Relaxed surfaces of Mg3Ni20B6 (Fm-3m)

Miller indices refer to the conventional cell with roughly a = 10.5 Å. A slab's termination, or an adsorbate's site, needn't be the most stable one. Unless it was free, the lattice is the bulk crystal's, which may come from another functional.

A (100) slab (12 B, 6 Mg and 40 Ni atoms), relaxed in r2SCAN with the first 25 atoms held:
58
Lattice="7.4 0 0 0 7.4 0 0 0 24.2026" pbc="T T F"
Ni 3.7 1.18 10.611
B 1.696 1.696 10.611
B 5.704 1.696 10.611
Ni 1.18 3.7 10.611
Mg 3.7 3.7 10.611
Ni 6.22 3.7 10.611
B 1.696 5.704 10.611
B 5.704 5.704 10.611
Ni 3.7 6.22 10.611
Ni 1.696 0 11.81
Ni 5.704 0 11.81
Ni 0 1.696 11.81
Ni 0 5.704 11.81
Ni 2.44 2.44 12.393
Ni 4.96 2.44 12.393
Ni 2.44 4.96 12.393
Ni 4.96 4.96 12.393
B 0 0 13.009
Mg 3.7 0 13.227
Mg 0 3.7 13.227
B 3.7 3.7 13.445
Ni 1.26 1.26 14.061
Ni 6.14 1.26 14.061
Ni 1.26 6.14 14.061
Ni 6.14 6.14 14.061
Ni 1.184 1.184 7.265
Ni 6.216 1.184 7.265
Ni 1.184 6.216 7.265
Ni 6.216 6.216 7.265
Mg 3.7 0 7.804
Mg 0 3.7 7.804
B 3.7 3.7 8.168
B 0 0 8.304
Ni 2.417 2.417 8.772
Ni 4.983 2.417 8.772
Ni 2.417 4.983 8.772
Ni 4.983 4.983 8.772
Ni 1.746 0 9.416
Ni 5.654 0 9.416
Ni 0 1.746 9.416
Ni 0 5.654 9.416
Ni 3.7 2.003 14.597
Ni 2.003 3.7 14.597
Ni 5.397 3.7 14.597
Ni 3.7 5.397 14.597
Ni 2.523 0 15.754
Ni 4.877 0 15.754
B 1.995 1.995 15.848
B 5.405 1.995 15.848
Ni 0 2.523 15.754
Ni 0 4.877 15.754
B 1.995 5.405 15.848
B 5.405 5.405 15.848
Mg 0 0 16.162
Ni 3.7 1.904 16.909
Ni 1.904 3.7 16.909
Ni 5.496 3.7 16.909
Ni 3.7 5.496 16.909

A (311) slab (24 B, 12 Mg and 80 Ni atoms), relaxed in r2SCAN with the first 45 atoms held:
116
Lattice="7.4 0 0 -3.7 12.2714 0 0 0 27.4029" pbc="T T F"
B -1.696 7.391 11.401
B 1.696 7.391 11.401
Ni 2.44 3.678 11.621
Ni 4.96 3.678 11.621
Ni 3.7 7.858 11.621
Ni -2.44 11.892 11.552
Ni 2.44 11.892 11.552
Ni 0 10.971 11.762
Ni 0 6.879 12.485
Ni 1.26 1.9 12.627
Ni 6.14 1.9 12.627
Ni 3.7 9.992 12.627
Ni 2.44 5.958 12.695
Ni 4.96 5.958 12.695
B -1.696 10.459 12.847
B 1.696 10.459 12.847
Mg 0 4.462 12.913
B 3.7 4.369 13.11
Ni -1.696 8.413 13.209
Ni 1.696 8.413 13.209
Ni 3.7 2.324 13.471
Mg 0 0 13.701
Ni 2.52 0 13.701
Ni 4.88 0 13.701
Ni 0 9.948 13.932
Ni 2.004 3.858 14.194
Ni 5.396 3.858 14.194
B 0 7.902 14.293
Mg 3.7 7.809 14.49
B 2.004 1.813 14.556
B 5.396 1.813 14.556
Ni -1.26 6.314 14.708
Ni 1.26 6.314 14.708
Ni 0 2.28 14.776
Ni -2.44 10.372 14.776
Ni 2.44 10.372 14.776
Ni 3.7 5.393 14.917
Ni 3.7 1.301 15.641
Ni 0 4.414 15.782
Ni -1.26 8.593 15.782
Ni 1.26 8.593 15.782
Ni 1.26 0.38 15.851
Ni 6.14 0.38 15.851
B 2.004 4.881 16.002
B 5.396 4.881 16.002
Mg 0 11.26 7.118
Ni 0 1.381 7.501
Ni -2.524 11.303 7.563
Ni 2.524 11.303 7.563
Ni 1.971 2.759 7.94
Ni 5.429 2.759 7.94
Mg 0 6.667 8.147
B 1.725 0.748 8.264
B 5.675 0.748 8.264
Ni 2.373 5.163 8.371
Ni 5.027 5.163 8.371
B 3.7 6.567 8.363
Ni 0 4.079 8.544
Ni -1.201 9.365 8.509
Ni 1.201 9.365 8.509
Ni 3.7 1.114 8.58
Ni 2.373 7.493 9.403
Ni 5.027 7.493 9.403
Ni 0 0.085 9.457
Ni 3.7 3.283 9.526
Mg 3.7 9.806 9.461
Ni -1.236 11.537 9.533
Ni 1.236 11.537 9.533
B 1.697 3.772 9.687
B 5.702 3.772 9.687
B 0 9.93 10.002
Ni 1.671 1.719 10.068
Ni 5.729 1.719 10.068
Ni 0 7.898 10.298
Ni -1.163 5.576 10.533
Ni 1.163 5.576 10.533
Mg 3.7 5.585 10.538
Ni 0 3.269 10.818
Ni -1.742 9.439 11.027
Ni 1.742 9.439 11.027
B 0 1.206 11.178
Mg 3.7 1.117 11.352
Mg 0 11.169 16.061
B 3.7 11.075 16.223
Ni 1.944 2.819 16.377
Ni 5.455 2.819 16.377
Ni 3.7 8.994 16.594
Mg 0 6.69 16.865
Ni 2.536 6.687 16.874
Ni 4.864 6.687 16.874
Ni 3.7 4.373 17.079
Ni -2.039 10.534 17.322
Ni 2.039 10.534 17.322
B 3.7 2.294 17.39
B -1.991 8.483 17.73
B 1.991 8.483 17.73
Ni 0 9.004 17.82
Ni 2.4 0.73 17.958
Ni 5 0.73 17.958
Mg 0 2.428 17.977
Ni -1.312 4.774 17.983
Ni 1.312 4.774 17.983
Ni 3.7 12.21 17.971
Ni 2.537 2.968 18.809
Ni 4.863 2.968 18.809
Ni 3.7 8.11 18.839
Ni 0 11.213 18.836
B 0 5.683 19.048
Ni -1.317 7.088 19.042
Ni 1.317 7.088 19.042
B -2.026 11.494 19.048
B 2.026 11.494 19.048
Mg 3.7 5.58 19.256
Ni 3.7 10.437 19.395
Ni -1.589 9.489 19.473
Ni 1.589 9.489 19.473
